Relaxed structures: Fm-3m NaBr(100) on F-43m AlP(110)

6 cells of NaBr(100) on 5 of AlP(110), with [01-3] along [1-11]; the film is strained by +3.7% and −2.2% in the plane and +0.0% along its normal. The learned potential PET-MAD placed the film on the substrate, for up to three pairs of terminations. DFT then relaxed up to 6 Å on each side of the interface, with the rest of the substrate held and the rest of the film rigid, and the same atoms of each slab alone.

The interface (50 Al, 42 Br, 42 Na and 50 P atoms), relaxed in r2SCAN+rVV10:
184
Lattice="-7.7267 5.4636 0 -3.8633 -10.9272 0 0 0 51.84" pbc="T T F"
P -3.868 -9.705 6.662
P -7.732 -4.241 6.662
P -3.868 -4.241 6.662
P -7.732 1.223 6.662
P -3.868 1.223 6.662
Al -5.799 -8.601 7.269
Al -9.663 -3.137 7.269
Al -5.799 -3.137 7.269
Al -1.936 -3.137 7.269
Al -5.799 2.326 7.269
Al -3.864 -10.924 8.684
Al -7.728 -5.461 8.684
Al -3.864 -5.461 8.684
Al -7.728 0.003 8.684
Al -3.864 0.003 8.684
P -5.797 -6.829 8.778
P -9.66 -1.365 8.778
P -5.797 -1.365 8.778
P -1.934 -1.365 8.778
P -5.797 4.099 8.778
P -3.863 -9.585 10.677
Al -5.794 -8.21 10.716
P -7.727 -4.122 10.677
P -3.863 -4.122 10.677
Al -9.657 -2.747 10.716
Al -5.794 -2.747 10.716
Al -1.93 -2.747 10.716
P -7.727 1.342 10.677
P -3.863 1.342 10.677
Al -5.794 2.717 10.716
P -5.795 -6.83 12.624
Al -7.727 -5.464 12.624
Al -3.863 -5.464 12.624
P -9.658 -1.366 12.624
P -5.795 -1.366 12.624
P -1.932 -1.366 12.624
Al -7.727 0 12.624
Al -3.863 0 12.624
Al 0 0 12.624
P -5.795 4.098 12.624
P -3.863 -9.561 14.555
Al -5.795 -8.195 14.555
P -7.727 -4.098 14.555
P -3.863 -4.098 14.555
Al -9.658 -2.732 14.555
Al -5.795 -2.732 14.555
Al -1.932 -2.732 14.555
P -7.727 1.366 14.555
P -3.863 1.366 14.555
Al -5.795 2.732 14.555
P -5.795 -6.83 16.487
Al -7.727 -5.464 16.487
Al -3.863 -5.464 16.487
P -9.658 -1.366 16.487
P -5.795 -1.366 16.487
P -1.932 -1.366 16.487
Al -7.727 0 16.487
Al -3.863 0 16.487
Al 0 0 16.487
P -5.795 4.098 16.487
P -3.863 -9.561 18.419
Al -5.795 -8.195 18.419
P -7.727 -4.098 18.419
P -3.863 -4.098 18.419
Al -9.658 -2.732 18.419
Al -5.795 -2.732 18.419
Al -1.932 -2.732 18.419
P -7.727 1.366 18.419
P -3.863 1.366 18.419
Al -5.795 2.732 18.419
Al -3.873 -5.494 20.307
P -5.801 -1.364 20.346
Al -7.743 -0.009 20.345
Al -3.86 0 20.329
Al -3.855 -10.898 20.398
P -5.801 -6.864 20.375
Al -7.729 -5.471 20.356
P -9.67 -1.4 20.374
P -1.92 -1.353 20.351
P -5.799 4.097 20.354
P -3.882 -4.037 22.18
P -7.747 -4.098 22.292
Al -5.85 -2.71 22.305
Al -1.93 -2.722 22.29
P -7.724 1.39 22.26
P -3.852 1.389 22.27
Al -5.794 2.756 22.317
P -3.863 -9.592 22.429
Al -5.766 -8.177 22.378
Al -9.658 -2.716 22.377
Al -3.832 -5.764 23.693
Al -3.926 -0.422 23.712
Al -7.676 -0.114 24.048
Al -7.757 -5.596 24.103
Al -7.749 5.125 24.161
P -5.761 -6.833 24.323
P -2.02 -1.558 24.335
P -5.836 -1.518 24.312
P -9.64 -1.393 24.336
P -5.752 3.948 24.307
Br -7.309 1.136 26.244
Na -3.989 -7.991 26.273
Br -8.009 -4.37 26.302
Br -4.105 -10.716 26.741
Na -2.189 -3.27 26.743
Na -9.41 -6.972 27.144
Na -7.607 -1.592 27.099
Na -3.313 0.249 27.419
Na -5.577 -5.138 27.536
Br -6.761 -7.909 27.643
Br -2.861 -5.875 27.676
Br -4.692 -2.249 27.658
Br -5.768 4.065 30.196
Br -1.749 -3.149 30.332
Br -7.644 -1.407 30.265
Br -3.746 -8.684 30.436
Na -6.616 -7.792 30.436
Br -5.821 -5.012 30.436
Na -4.704 -2.327 30.449
Br -3.774 0.419 30.396
Na -6.698 1.314 30.436
Na -2.81 -5.916 30.451
Na -8.681 -4.111 30.456
Na -0.84 -0.432 30.453
Na -3.777 -8.671 33.342
Br -6.675 -7.761 33.342
Na -9.572 -6.85 33.342
Br -2.811 -5.939 33.342
Na -5.709 -5.029 33.342
Br -8.606 -4.118 33.342
Na -1.845 -3.208 33.342
Br -4.743 -2.297 33.342
Na -7.64 -1.386 33.342
Br -0.879 -0.476 33.342
Na -3.777 0.435 33.342
Br -6.675 1.345 33.342
Br -3.777 -8.671 36.287
Na -6.675 -7.761 36.287
Br -9.572 -6.85 36.287
Na -2.811 -5.939 36.287
Br -5.709 -5.029 36.287
Na -8.606 -4.118 36.287
Br -1.845 -3.208 36.287
Na -4.743 -2.297 36.287
Br -7.64 -1.386 36.287
Na -0.879 -0.476 36.287
Br -3.777 0.435 36.287
Na -6.675 1.345 36.287
Na -3.777 -8.671 39.231
Br -6.675 -7.761 39.231
Na -9.572 -6.85 39.231
Br -2.811 -5.939 39.231
Na -5.709 -5.029 39.231
Br -8.606 -4.118 39.231
Na -1.845 -3.208 39.231
Br -4.743 -2.297 39.231
Na -7.64 -1.386 39.231
Br -0.879 -0.476 39.231
Na -3.777 0.435 39.231
Br -6.675 1.345 39.231
Br -3.776 -8.671 42.16
Na -6.66 -7.758 42.196
Br -9.571 -6.85 42.16
Na -2.797 -5.937 42.196
Br -5.707 -5.029 42.16
Na -8.592 -4.115 42.196
Br -1.844 -3.208 42.16
Na -4.729 -2.294 42.196
Br -7.639 -1.387 42.16
Na -0.865 -0.473 42.196
Br -3.776 0.435 42.16
Na -6.66 1.348 42.196
Na -3.768 -8.673 45.052
Na -9.563 -6.852 45.052
Na -5.7 -5.031 45.052
Na -1.837 -3.21 45.052
Na -7.631 -1.389 45.052
Na -3.768 0.433 45.052
Br -6.668 -7.764 45.182
Br -2.804 -5.943 45.182
Br -8.599 -4.122 45.182
Br -4.736 -2.301 45.182
Br -0.873 -0.48 45.182
Br -6.668 1.342 45.182

The strained slab of Fm-3m NaBr(100) alone (42 Br and 42 Na atoms), relaxed in r2SCAN+rVV10:
84
Lattice="-7.7267 5.4636 0 -3.8633 -10.9272 0 0 0 32" pbc="T T F"
Br -6.689 -7.747 7.112
Br -2.821 -5.924 7.108
Br -8.617 -4.103 7.112
Br -4.751 -2.276 7.104
Br -0.892 -0.461 7.112
Br -6.688 1.362 7.113
Na -3.785 -8.658 7.245
Na -9.579 -6.832 7.244
Na -5.718 -5.01 7.237
Na -1.854 -3.193 7.243
Na -7.648 -1.369 7.241
Na -3.799 0.446 7.243
Br -3.795 -8.654 10.127
Na -6.689 -7.741 10.084
Br -9.591 -6.833 10.129
Na -2.821 -5.922 10.083
Br -5.724 -5.011 10.122
Na -8.619 -4.102 10.086
Br -1.861 -3.191 10.127
Na -4.755 -2.282 10.091
Br -7.655 -1.37 10.127
Na -0.895 -0.46 10.083
Br -3.794 0.449 10.129
Na -6.685 1.362 10.09
Na -3.799 -8.649 13.056
Br -6.696 -7.738 13.056
Na -9.594 -6.828 13.056
Br -2.833 -5.917 13.056
Na -5.73 -5.007 13.056
Br -8.628 -4.096 13.056
Na -1.867 -3.185 13.056
Br -4.764 -2.275 13.056
Na -7.662 -1.364 13.056
Br -0.901 -0.454 13.056
Na -3.799 0.457 13.056
Br -6.696 1.368 13.056
Br -3.799 -8.649 16.001
Na -6.696 -7.738 16.001
Br -9.594 -6.828 16.001
Na -2.833 -5.917 16.001
Br -5.73 -5.007 16.001
Na -8.628 -4.096 16.001
Br -1.867 -3.185 16.001
Na -4.764 -2.275 16.001
Br -7.662 -1.364 16.001
Na -0.901 -0.454 16.001
Br -3.799 0.457 16.001
Na -6.696 1.368 16.001
Na -3.799 -8.649 18.945
Br -6.696 -7.738 18.945
Na -9.594 -6.828 18.945
Br -2.833 -5.917 18.945
Na -5.73 -5.007 18.945
Br -8.628 -4.096 18.945
Na -1.867 -3.185 18.945
Br -4.764 -2.275 18.945
Na -7.662 -1.364 18.945
Br -0.901 -0.454 18.945
Na -3.799 0.457 18.945
Br -6.696 1.368 18.945
Br -3.797 -8.649 21.874
Na -6.682 -7.736 21.91
Br -9.592 -6.828 21.874
Na -2.818 -5.914 21.91
Br -5.729 -5.007 21.874
Na -8.613 -4.093 21.91
Br -1.865 -3.186 21.874
Na -4.75 -2.272 21.91
Br -7.66 -1.364 21.874
Na -0.887 -0.451 21.91
Br -3.797 0.457 21.874
Na -6.682 1.371 21.91
Na -3.79 -8.651 24.766
Na -9.585 -6.83 24.766
Na -5.721 -5.009 24.766
Na -1.858 -3.188 24.766
Na -7.653 -1.366 24.766
Na -3.79 0.455 24.766
Br -6.689 -7.742 24.896
Br -2.826 -5.921 24.896
Br -8.621 -4.1 24.896
Br -4.758 -2.279 24.896
Br -0.894 -0.457 24.896
Br -6.689 1.364 24.896
